Relaxed structures from a DFT study of Os on Ru's site at the coherent twin boundary on (111) in Ru (Fm-3m)

They can include metastable forms and reference structures, such as a clean host or a free molecule. Learned potentials proposed many of the starting structures, and made any amorphous part.

A guest at one site (OsRu191), relaxed in r2SCAN:
192
Lattice="8.0305 -4.6364 0 0 9.2729 0 0 0 34.8831" pbc="T T T"
Ru 4.016 -2.318 0.04
Ru 6.692 -2.319 0.04
Ru 0 0 0.039
Ru 2.677 0 0.04
Ru 5.353 0 0.039
Ru 1.339 2.318 0.04
Ru 4.015 2.318 0.04
Ru 6.692 2.318 0.04
Ru 0 4.637 0.04
Ru 2.677 4.636 0.039
Ru 5.354 4.637 0.04
Ru 1.338 6.955 0.04
Ru 5.354 -3.091 2.23
Ru 1.339 -0.773 2.231
Ru 4.015 -0.773 2.231
Ru 6.693 -0.773 2.232
Ru 0 1.546 2.231
Ru 2.677 1.545 2.232
Ru 5.354 1.546 2.231
Ru 1.338 3.864 2.231
Ru 4.015 3.864 2.231
Ru 6.691 3.863 2.232
Ru 0 6.182 2.23
Ru 2.677 6.183 2.232
Ru 6.693 -3.863 4.397
Ru 5.353 -1.544 4.397
Ru 8.028 -1.544 4.393
Ru 1.338 0.773 4.398
Ru 4.015 0.773 4.398
Ru 6.691 0.773 4.397
Ru 2.677 3.091 4.398
Ru 5.356 3.092 4.393
Ru 1.339 5.408 4.397
Ru 4.015 5.408 4.397
Ru 0.001 7.728 4.397
Ru 2.677 7.725 4.393
Ru 4.016 -2.319 6.624
Ru 6.691 -2.318 6.624
Ru 2.677 0.001 6.627
Ru 5.356 -0.001 6.62
Ru 1.339 2.318 6.627
Ru 4.014 2.318 6.627
Ru 6.693 2.318 6.624
Ru 0 4.638 6.624
Ru 2.677 4.639 6.62
Ru 5.354 4.638 6.624
Ru 8.029 4.635 6.62
Ru 1.338 6.954 6.624
Ru 5.354 -3.091 8.762
Ru 8.029 -3.093 8.762
Ru 4.018 -0.773 8.762
Ru 6.692 -0.773 8.762
Os 2.677 1.545 8.762
Ru 5.356 1.543 8.762
Ru 1.34 3.867 8.762
Ru 4.014 3.867 8.762
Ru 6.692 3.864 8.762
Ru 0 6.182 8.762
Ru 2.677 6.182 8.762
Ru 1.335 8.5 8.762
Ru 4.016 -2.319 10.9
Ru 6.691 -2.318 10.9
Ru 2.677 0.001 10.897
Ru 5.356 -0.001 10.903
Ru 1.339 2.318 10.897
Ru 4.014 2.318 10.897
Ru 6.693 2.318 10.9
Ru 0 4.638 10.9
Ru 2.677 4.639 10.903
Ru 5.354 4.638 10.9
Ru 8.029 4.635 10.903
Ru 1.338 6.954 10.9
Ru 6.693 -3.863 13.126
Ru 5.353 -1.544 13.126
Ru 8.028 -1.544 13.13
Ru 1.338 0.773 13.125
Ru 4.015 0.773 13.125
Ru 6.691 0.773 13.126
Ru 2.677 3.091 13.125
Ru 5.356 3.092 13.13
Ru 1.339 5.408 13.126
Ru 4.015 5.408 13.126
Ru 0.001 7.728 13.126
Ru 2.677 7.725 13.13
Ru 5.354 -3.091 15.293
Ru 1.339 -0.773 15.293
Ru 4.015 -0.773 15.293
Ru 6.693 -0.773 15.291
Ru 0 1.546 15.293
Ru 2.677 1.545 15.291
Ru 5.354 1.546 15.293
Ru 1.338 3.864 15.293
Ru 4.015 3.864 15.293
Ru 6.691 3.863 15.291
Ru 0 6.182 15.293
Ru 2.677 6.183 15.291
Ru 4.016 -2.318 17.483
Ru 6.692 -2.319 17.483
Ru 0 0 17.485
Ru 2.677 0 17.483
Ru 5.353 0 17.485
Ru 1.339 2.318 17.483
Ru 4.015 2.318 17.483
Ru 6.692 2.318 17.483
Ru 0 4.637 17.483
Ru 2.677 4.636 17.485
Ru 5.354 4.637 17.483
Ru 1.338 6.955 17.483
Ru 6.692 -3.864 19.674
Ru 2.677 -1.545 19.674
Ru 5.354 -1.545 19.674
Ru 1.338 0.773 19.674
Ru 4.015 0.773 19.674
Ru 6.692 0.773 19.674
Ru 0 3.091 19.674
Ru 2.677 3.091 19.674
Ru 5.354 3.091 19.674
Ru 1.338 5.409 19.674
Ru 4.015 5.409 19.674
Ru 0 7.727 19.674
Ru 5.354 -3.091 21.84
Ru 1.339 -0.773 21.84
Ru 4.015 -0.773 21.84
Ru 6.692 -0.773 21.84
Ru 0 1.546 21.84
Ru 2.677 1.545 21.84
Ru 5.354 1.546 21.84
Ru 1.338 3.864 21.84
Ru 4.015 3.864 21.84
Ru 6.692 3.864 21.84
Ru 0 6.182 21.84
Ru 2.677 6.182 21.84
Ru 4.015 -2.318 24.066
Ru 6.692 -2.318 24.066
Ru 0 0 24.066
Ru 2.677 0 24.066
Ru 5.354 0 24.066
Ru 1.338 2.318 24.066
Ru 4.015 2.318 24.066
Ru 6.692 2.318 24.066
Ru 0 4.636 24.066
Ru 2.677 4.636 24.066
Ru 5.354 4.636 24.066
Ru 1.339 6.955 24.066
Ru 6.692 -3.864 26.203
Ru 2.677 -1.545 26.203
Ru 5.354 -1.546 26.203
Ru 1.338 0.773 26.203
Ru 4.015 0.773 26.203
Ru 6.692 0.773 26.203
Ru 0 3.091 26.203
Ru 2.677 3.091 26.203
Ru 5.354 3.091 26.203
Ru 1.338 5.409 26.203
Ru 4.015 5.409 26.203
Ru 0 7.727 26.203
Ru 4.015 -2.318 28.34
Ru 6.692 -2.318 28.34
Ru 0 0 28.34
Ru 2.677 0 28.34
Ru 5.354 0 28.34
Ru 1.338 2.318 28.34
Ru 4.015 2.318 28.34
Ru 6.692 2.318 28.34
Ru 0 4.636 28.34
Ru 2.677 4.636 28.34
Ru 5.354 4.636 28.34
Ru 1.339 6.955 28.34
Ru 5.354 -3.091 30.566
Ru 1.339 -0.773 30.567
Ru 4.015 -0.773 30.567
Ru 6.692 -0.773 30.566
Ru 0 1.546 30.567
Ru 2.677 1.545 30.566
Ru 5.354 1.546 30.567
Ru 1.338 3.864 30.567
Ru 4.015 3.864 30.567
Ru 6.692 3.864 30.566
Ru 0 6.182 30.566
Ru 2.677 6.182 30.566
Ru 6.692 -3.864 32.732
Ru 2.677 -1.545 32.732
Ru 5.354 -1.545 32.732
Ru 1.338 0.773 32.732
Ru 4.015 0.773 32.732
Ru 6.692 0.773 32.732
Ru 0 3.091 32.732
Ru 2.677 3.091 32.732
Ru 5.354 3.091 32.732
Ru 1.338 5.409 32.732
Ru 4.015 5.409 32.732
Ru 0 7.727 32.732

A guest at one site (OsRu191), relaxed in r2SCAN:
192
Lattice="8.0305 -4.6364 0 0 9.2729 0 0 0 34.8831" pbc="T T T"
Ru 4.016 -2.319 0.041
Ru 6.692 -2.318 0.04
Ru 0 0 0.04
Ru 2.677 0 0.04
Ru 5.354 0 0.039
Ru 1.339 2.318 0.04
Ru 4.014 2.318 0.041
Ru 6.692 2.318 0.04
Ru 0 4.637 0.041
Ru 2.677 4.636 0.039
Ru 5.354 4.637 0.04
Ru 1.338 6.954 0.04
Ru 5.352 -3.09 2.228
Ru 1.339 -0.773 2.231
Ru 4.014 -0.772 2.231
Ru 6.692 -0.774 2.231
Ru 0 1.546 2.231
Ru 2.678 1.546 2.228
Ru 5.354 1.546 2.231
Ru 1.338 3.863 2.231
Ru 4.016 3.864 2.231
Ru 6.692 3.864 2.231
Ru 0 6.18 2.228
Ru 2.676 6.183 2.231
Ru 6.693 -3.864 4.4
Ru 2.68 -1.547 4.394
Ru 5.353 -1.545 4.398
Ru 1.337 0.772 4.4
Ru 4.016 0.773 4.398
Ru 6.692 0.772 4.398
Ru 0 3.094 4.394
Ru 2.677 3.092 4.398
Ru 5.351 3.089 4.394
Ru 1.339 5.409 4.398
Ru 4.015 5.409 4.398
Ru 0 7.729 4.4
Ru 4.016 -2.319 6.624
Ru 6.691 -2.321 6.623
Os 0 0 6.623
Ru 2.675 0.002 6.623
Ru 5.354 0 6.623
Ru 1.339 2.315 6.623
Ru 4.014 2.318 6.624
Ru 6.695 2.319 6.623
Ru 0 4.638 6.624
Ru 2.677 4.636 6.623
Ru 5.356 4.639 6.623
Ru 1.336 6.955 6.623
Ru 5.352 -3.09 8.764
Ru 1.34 -0.774 8.762
Ru 4.015 -0.773 8.762
Ru 6.692 -0.773 8.762
Ru 0 1.548 8.762
Ru 2.679 1.547 8.764
Ru 5.354 1.546 8.762
Ru 1.338 3.863 8.762
Ru 4.016 3.864 8.762
Ru 6.69 3.863 8.762
Ru 0 6.18 8.764
Ru 2.677 6.182 8.762
Ru 4.016 -2.319 10.9
Ru 6.69 -2.318 10.902
Ru 0 0 10.897
Ru 2.678 0.002 10.902
Ru 5.354 0 10.899
Ru 1.34 2.318 10.902
Ru 4.015 2.318 10.9
Ru 6.693 2.316 10.902
Ru 0 4.637 10.9
Ru 2.677 4.636 10.899
Ru 5.353 4.638 10.902
Ru 1.338 6.953 10.902
Ru 6.693 -3.864 13.126
Ru 2.677 -1.545 13.127
Ru 5.354 -1.545 13.126
Ru 1.338 0.772 13.126
Ru 4.016 0.773 13.126
Ru 6.692 0.772 13.126
Ru 0 3.091 13.127
Ru 2.677 3.091 13.126
Ru 5.354 3.091 13.127
Ru 1.339 5.409 13.126
Ru 4.015 5.409 13.126
Ru 0 7.728 13.126
Ru 5.354 -3.091 15.292
Ru 1.339 -0.773 15.292
Ru 4.015 -0.773 15.292
Ru 6.692 -0.773 15.292
Ru 0 1.546 15.292
Ru 2.677 1.545 15.292
Ru 5.354 1.545 15.292
Ru 1.338 3.864 15.292
Ru 4.015 3.864 15.292
Ru 6.692 3.864 15.292
Ru 0 6.182 15.292
Ru 2.677 6.182 15.292
Ru 4.015 -2.318 17.483
Ru 6.692 -2.318 17.483
Ru 0 0 17.483
Ru 2.677 0 17.483
Ru 5.354 0 17.483
Ru 1.338 2.318 17.483
Ru 4.015 2.318 17.483
Ru 6.692 2.318 17.483
Ru 0 4.636 17.483
Ru 2.677 4.636 17.483
Ru 5.354 4.636 17.483
Ru 1.338 6.955 17.483
Ru 6.692 -3.864 19.674
Ru 2.677 -1.545 19.674
Ru 5.354 -1.546 19.674
Ru 1.338 0.773 19.674
Ru 4.015 0.773 19.674
Ru 6.692 0.773 19.674
Ru 0 3.091 19.674
Ru 2.677 3.091 19.674
Ru 5.354 3.091 19.674
Ru 1.338 5.409 19.674
Ru 4.015 5.409 19.674
Ru 0 7.727 19.674
Ru 5.354 -3.091 21.84
Ru 1.338 -0.773 21.84
Ru 4.015 -0.773 21.84
Ru 6.692 -0.773 21.84
Ru 0 1.545 21.84
Ru 2.677 1.546 21.84
Ru 5.354 1.545 21.84
Ru 1.338 3.864 21.84
Ru 4.015 3.864 21.84
Ru 6.692 3.864 21.84
Ru 0 6.182 21.84
Ru 2.677 6.182 21.84
Ru 4.015 -2.318 24.066
Ru 6.692 -2.318 24.066
Ru 0 0 24.065
Ru 2.677 0 24.066
Ru 5.354 0 24.066
Ru 1.338 2.318 24.066
Ru 4.015 2.318 24.066
Ru 6.692 2.318 24.066
Ru 0 4.636 24.066
Ru 2.677 4.636 24.066
Ru 5.354 4.636 24.066
Ru 1.338 6.955 24.066
Ru 6.692 -3.864 26.203
Ru 2.677 -1.545 26.203
Ru 5.354 -1.545 26.203
Ru 1.338 0.773 26.203
Ru 4.015 0.773 26.203
Ru 6.692 0.773 26.203
Ru 0 3.091 26.203
Ru 2.677 3.091 26.203
Ru 5.354 3.091 26.203
Ru 1.338 5.409 26.203
Ru 4.015 5.409 26.203
Ru 0 7.727 26.203
Ru 4.015 -2.318 28.34
Ru 6.692 -2.318 28.341
Ru 0 0 28.34
Ru 2.677 0 28.341
Ru 5.354 0 28.34
Ru 1.339 2.318 28.341
Ru 4.015 2.318 28.34
Ru 6.692 2.318 28.341
Ru 0 4.637 28.34
Ru 2.677 4.636 28.34
Ru 5.354 4.637 28.341
Ru 1.338 6.955 28.341
Ru 5.354 -3.091 30.566
Ru 1.339 -0.773 30.566
Ru 4.015 -0.773 30.566
Ru 6.692 -0.773 30.566
Ru 0 1.546 30.566
Ru 2.677 1.546 30.566
Ru 5.354 1.546 30.566
Ru 1.338 3.864 30.566
Ru 4.015 3.864 30.566
Ru 6.692 3.864 30.566
Ru 0 6.182 30.566
Ru 2.677 6.182 30.566
Ru 6.692 -3.864 32.732
Ru 2.677 -1.545 32.731
Ru 5.354 -1.545 32.733
Ru 1.338 0.773 32.732
Ru 4.016 0.773 32.733
Ru 6.692 0.773 32.733
Ru 0 3.091 32.731
Ru 2.677 3.091 32.733
Ru 5.354 3.091 32.731
Ru 1.339 5.409 32.733
Ru 4.015 5.409 32.733
Ru 0 7.728 32.732

A guest at one site (OsRu191), relaxed in r2SCAN:
192
Lattice="8.0305 -4.6364 0 0 9.2729 0 0 0 34.8831" pbc="T T T"
Ru 4.014 -2.317 0.04
Ru 6.69 -2.317 0.037
Ru -0.001 0 0.04
Ru 2.678 0 0.04
Ru 5.352 0 0.04
Ru 1.338 2.319 0.04
Ru 4.017 2.319 0.037
Ru 6.693 2.319 0.04
Ru 0 4.635 0.04
Ru 2.676 4.635 0.04
Ru 5.355 4.637 0.04
Ru 1.338 6.953 0.037
Ru 5.353 -3.091 2.232
Ru 1.338 -0.772 2.231
Ru 4.018 -0.774 2.228
Ru 6.691 -0.772 2.232
Ru 0.001 1.545 2.231
Ru 2.676 1.545 2.231
Ru 5.355 1.546 2.232
Ru 1.338 3.867 2.228
Ru 4.016 3.864 2.232
Ru 6.689 3.862 2.228
Ru 0 6.181 2.232
Ru 2.677 6.181 2.232
Ru 6.694 -3.865 4.399
Ru 2.677 -1.543 4.399
Ru 5.354 -1.545 4.398
Os 1.338 0.773 4.396
Ru 4.013 0.772 4.399
Ru 6.692 0.773 4.398
Ru 0.002 3.09 4.399
Ru 2.675 3.09 4.399
Ru 5.354 3.091 4.398
Ru 1.338 5.409 4.398
Ru 4.015 5.409 4.398
Ru 0 7.73 4.399
Ru 4.016 -2.319 6.624
Ru 6.688 -2.316 6.627
Ru 0.003 0.002 6.622
Ru 2.674 0.002 6.622
Ru 5.355 0 6.624
Ru 1.338 2.315 6.622
Ru 4.019 2.32 6.627
Ru 6.692 2.317 6.624
Ru -0.001 4.637 6.624
Ru 2.677 4.637 6.624
Ru 5.353 4.636 6.624
Ru 1.338 6.95 6.627
Ru 5.353 -3.092 8.763
Ru 1.338 -0.773 8.763
Ru 4.016 -0.773 8.764
Ru 6.693 -0.772 8.763
Ru 0 1.546 8.763
Ru 2.677 1.546 8.763
Ru 5.354 1.545 8.763
Ru 1.338 3.864 8.764
Ru 4.015 3.864 8.763
Ru 6.692 3.863 8.764
Ru -0.001 6.182 8.763
Ru 2.678 6.182 8.763
Ru 4.016 -2.318 10.9
Ru 6.692 -2.318 10.901
Ru 0 0 10.9
Ru 2.677 0 10.9
Ru 5.353 -0.001 10.9
Ru 1.338 2.318 10.9
Ru 4.016 2.318 10.901
Ru 6.692 2.319 10.9
Ru 0.001 4.636 10.9
Ru 2.676 4.636 10.9
Ru 5.354 4.636 10.9
Ru 1.338 6.954 10.901
Ru 6.692 -3.863 13.126
Ru 2.677 -1.546 13.126
Ru 5.354 -1.546 13.126
Ru 1.338 0.773 13.126
Ru 4.015 0.773 13.126
Ru 6.692 0.773 13.127
Ru 0 3.091 13.126
Ru 2.677 3.091 13.126
Ru 5.353 3.091 13.126
Ru 1.338 5.41 13.126
Ru 4.015 5.409 13.127
Ru 0 7.727 13.126
Ru 5.354 -3.091 15.292
Ru 1.338 -0.773 15.292
Ru 4.015 -0.773 15.292
Ru 6.692 -0.773 15.292
Ru 0 1.545 15.292
Ru 2.677 1.545 15.292
Ru 5.354 1.545 15.292
Ru 1.338 3.864 15.292
Ru 4.015 3.864 15.292
Ru 6.692 3.864 15.292
Ru 0 6.182 15.292
Ru 2.677 6.182 15.292
Ru 4.015 -2.318 17.483
Ru 6.692 -2.318 17.483
Ru 0 0 17.483
Ru 2.677 0 17.483
Ru 5.354 0 17.483
Ru 1.338 2.318 17.483
Ru 4.015 2.318 17.483
Ru 6.692 2.318 17.483
Ru 0 4.636 17.483
Ru 2.677 4.636 17.483
Ru 5.354 4.636 17.483
Ru 1.338 6.955 17.483
Ru 6.692 -3.864 19.674
Ru 2.677 -1.545 19.674
Ru 5.354 -1.545 19.674
Ru 1.338 0.773 19.674
Ru 4.015 0.773 19.674
Ru 6.692 0.773 19.674
Ru 0 3.091 19.674
Ru 2.677 3.091 19.674
Ru 5.354 3.091 19.674
Ru 1.338 5.409 19.674
Ru 4.015 5.409 19.674
Ru 0 7.727 19.674
Ru 5.354 -3.091 21.839
Ru 1.338 -0.773 21.839
Ru 4.015 -0.773 21.839
Ru 6.692 -0.773 21.839
Ru 0 1.545 21.839
Ru 2.677 1.545 21.839
Ru 5.354 1.545 21.839
Ru 1.338 3.864 21.839
Ru 4.015 3.864 21.839
Ru 6.692 3.864 21.839
Ru 0 6.182 21.839
Ru 2.677 6.182 21.839
Ru 4.015 -2.318 24.065
Ru 6.692 -2.318 24.065
Ru 0 0 24.065
Ru 2.677 0 24.065
Ru 5.354 0 24.065
Ru 1.338 2.318 24.065
Ru 4.015 2.318 24.065
Ru 6.692 2.318 24.065
Ru 0 4.636 24.065
Ru 2.677 4.636 24.065
Ru 5.354 4.636 24.065
Ru 1.338 6.955 24.065
Ru 6.692 -3.864 26.203
Ru 2.677 -1.545 26.203
Ru 5.354 -1.545 26.203
Ru 1.338 0.773 26.203
Ru 4.015 0.773 26.203
Ru 6.692 0.773 26.203
Ru 0 3.091 26.203
Ru 2.677 3.091 26.203
Ru 5.354 3.091 26.203
Ru 1.338 5.409 26.203
Ru 4.015 5.409 26.203
Ru 0 7.727 26.203
Ru 4.015 -2.318 28.34
Ru 6.692 -2.318 28.34
Ru 0 0 28.34
Ru 2.677 0 28.34
Ru 5.354 0 28.34
Ru 1.338 2.319 28.34
Ru 4.015 2.318 28.34
Ru 6.692 2.318 28.34
Ru 0 4.636 28.34
Ru 2.677 4.636 28.34
Ru 5.354 4.636 28.34
Ru 1.338 6.955 28.34
Ru 5.353 -3.091 30.567
Ru 1.338 -0.772 30.566
Ru 4.015 -0.773 30.565
Ru 6.692 -0.772 30.567
Ru 0 1.545 30.566
Ru 2.677 1.545 30.566
Ru 5.354 1.545 30.567
Ru 1.338 3.863 30.565
Ru 4.015 3.864 30.567
Ru 6.692 3.864 30.565
Ru 0 6.182 30.567
Ru 2.677 6.182 30.567
Ru 6.692 -3.864 32.732
Ru 2.677 -1.546 32.732
Ru 5.354 -1.546 32.733
Ru 1.338 0.773 32.732
Ru 4.016 0.773 32.732
Ru 6.692 0.773 32.73
Ru 0 3.091 32.732
Ru 2.677 3.091 32.732
Ru 5.353 3.091 32.733
Ru 1.338 5.41 32.733
Ru 4.015 5.409 32.73
Ru 0 7.727 32.732

A guest at one site (OsRu191), relaxed in r2SCAN:
192
Lattice="8.0305 -4.6364 0 0 9.2729 0 0 0 34.8831" pbc="T T T"
Ru 4.016 -2.319 0.04
Ru 6.691 -2.318 0.04
Ru 2.677 0.001 0.041
Ru 5.357 -0.002 0.038
Ru 1.34 2.318 0.041
Ru 4.014 2.318 0.041
Ru 6.693 2.318 0.04
Ru -0.001 4.638 0.04
Ru 2.677 4.64 0.038
Ru 5.354 4.638 0.04
Ru 8.028 4.635 0.038
Ru 1.338 6.954 0.04
Ru 5.354 -3.091 2.232
Ru 1.34 -0.772 2.232
Ru 4.014 -0.772 2.232
Ru 6.692 -0.773 2.232
Ru 0.002 1.546 2.232
Os 2.677 1.545 2.232
Ru 5.352 1.546 2.232
Ru 1.339 3.862 2.232
Ru 4.015 3.862 2.232
Ru 6.692 3.864 2.232
Ru 0 6.182 2.232
Ru 2.677 6.182 2.232
Ru 6.691 -3.864 4.398
Ru 5.354 -1.547 4.398
Ru 8.028 -1.544 4.402
Ru 1.339 0.773 4.398
Ru 4.015 0.773 4.398
Ru 6.694 0.773 4.398
Ru 2.677 3.09 4.398
Ru 5.356 3.092 4.402
Ru 1.338 5.41 4.398
Ru 4.016 5.41 4.398
Ru -0.001 7.726 4.398
Ru 2.677 7.724 4.402
Ru 4.015 -2.317 6.625
Ru 6.694 -2.319 6.625
Ru 2.677 -0.001 6.625
Ru 5.356 -0.001 6.627
Ru 1.338 2.319 6.625
Ru 4.016 2.319 6.625
Ru 6.691 2.318 6.625
Ru 0.001 4.635 6.625
Ru 2.677 4.639 6.627
Ru 5.353 4.635 6.625
Ru 8.029 4.635 6.627
Ru 1.339 6.956 6.625
Ru 5.354 -3.091 8.763
Ru 1.338 -0.773 8.763
Ru 4.015 -0.773 8.763
Ru 6.692 -0.773 8.762
Ru 0 1.546 8.763
Ru 2.677 1.545 8.762
Ru 5.354 1.546 8.763
Ru 1.338 3.864 8.763
Ru 4.015 3.864 8.763
Ru 6.692 3.864 8.762
Ru 0 6.182 8.763
Ru 2.677 6.182 8.762
Ru 4.016 -2.318 10.9
Ru 6.692 -2.319 10.9
Ru 0 0 10.901
Ru 2.677 0 10.9
Ru 5.354 0 10.901
Ru 1.339 2.318 10.9
Ru 4.015 2.318 10.9
Ru 6.693 2.318 10.9
Ru 0 4.637 10.9
Ru 2.677 4.636 10.901
Ru 5.354 4.637 10.9
Ru 1.338 6.954 10.9
Ru 6.692 -3.864 13.126
Ru 2.677 -1.545 13.126
Ru 5.354 -1.545 13.126
Ru 1.338 0.773 13.126
Ru 4.016 0.773 13.126
Ru 6.692 0.773 13.126
Ru 0 3.091 13.126
Ru 2.677 3.091 13.126
Ru 5.354 3.091 13.126
Ru 1.339 5.409 13.126
Ru 4.015 5.409 13.126
Ru 0 7.728 13.126
Ru 5.354 -3.091 15.292
Ru 1.339 -0.773 15.292
Ru 4.015 -0.773 15.292
Ru 6.692 -0.773 15.292
Ru 0 1.546 15.292
Ru 2.677 1.545 15.292
Ru 5.354 1.546 15.292
Ru 1.338 3.864 15.292
Ru 4.015 3.864 15.292
Ru 6.692 3.864 15.292
Ru 0 6.182 15.292
Ru 2.677 6.182 15.292
Ru 4.015 -2.318 17.483
Ru 6.692 -2.318 17.483
Ru 0 0 17.483
Ru 2.677 0 17.483
Ru 5.354 0 17.483
Ru 1.338 2.318 17.483
Ru 4.015 2.318 17.483
Ru 6.692 2.318 17.483
Ru 0 4.636 17.483
Ru 2.677 4.636 17.483
Ru 5.354 4.636 17.483
Ru 1.338 6.955 17.483
Ru 6.692 -3.864 19.673
Ru 2.677 -1.545 19.673
Ru 5.354 -1.545 19.673
Ru 1.338 0.773 19.673
Ru 4.015 0.773 19.673
Ru 6.692 0.773 19.673
Ru 0 3.091 19.673
Ru 2.677 3.091 19.673
Ru 5.354 3.091 19.673
Ru 1.338 5.409 19.673
Ru 4.015 5.409 19.673
Ru 0 7.727 19.673
Ru 5.354 -3.091 21.839
Ru 1.338 -0.773 21.839
Ru 4.015 -0.773 21.839
Ru 6.692 -0.773 21.839
Ru 0 1.545 21.839
Ru 2.677 1.545 21.839
Ru 5.354 1.545 21.839
Ru 1.338 3.864 21.839
Ru 4.015 3.864 21.839
Ru 6.692 3.864 21.839
Ru 0 6.182 21.839
Ru 2.677 6.182 21.839
Ru 4.015 -2.318 24.065
Ru 6.692 -2.318 24.065
Ru 0 0 24.065
Ru 2.677 0 24.065
Ru 5.354 0 24.065
Ru 1.338 2.318 24.065
Ru 4.016 2.318 24.065
Ru 6.692 2.318 24.065
Ru 0 4.636 24.065
Ru 2.677 4.637 24.065
Ru 5.354 4.636 24.065
Ru 1.339 6.955 24.065
Ru 6.692 -3.864 26.203
Ru 2.677 -1.546 26.202
Ru 5.354 -1.546 26.203
Ru 1.338 0.773 26.202
Ru 4.015 0.773 26.202
Ru 6.692 0.773 26.203
Ru 0 3.091 26.202
Ru 2.677 3.091 26.202
Ru 5.354 3.091 26.202
Ru 1.338 5.409 26.203
Ru 4.015 5.409 26.203
Ru 0 7.727 26.203
Ru 4.015 -2.318 28.34
Ru 6.692 -2.318 28.34
Ru 0.001 0 28.339
Ru 2.677 0 28.34
Ru 5.353 0 28.339
Ru 1.338 2.318 28.34
Ru 4.015 2.318 28.34
Ru 6.692 2.318 28.34
Ru 0 4.637 28.34
Ru 2.677 4.636 28.339
Ru 5.354 4.637 28.34
Ru 1.338 6.955 28.34
Ru 5.354 -3.091 30.565
Ru 1.338 -0.773 30.566
Ru 4.015 -0.773 30.566
Ru 6.692 -0.773 30.567
Ru 0 1.545 30.566
Ru 2.677 1.545 30.567
Ru 5.354 1.545 30.566
Ru 1.338 3.864 30.566
Ru 4.015 3.864 30.566
Ru 6.692 3.864 30.567
Ru 0 6.182 30.565
Ru 2.677 6.182 30.567
Ru 6.693 -3.863 32.732
Ru 5.353 -1.545 32.732
Ru 8.029 -1.545 32.73
Ru 1.338 0.773 32.731
Ru 4.016 0.773 32.731
Ru 6.691 0.773 32.732
Ru 2.677 3.091 32.731
Ru 5.355 3.092 32.73
Ru 1.339 5.408 32.732
Ru 4.015 5.408 32.732
Ru 0.001 7.728 32.732
Ru 2.677 7.726 32.73
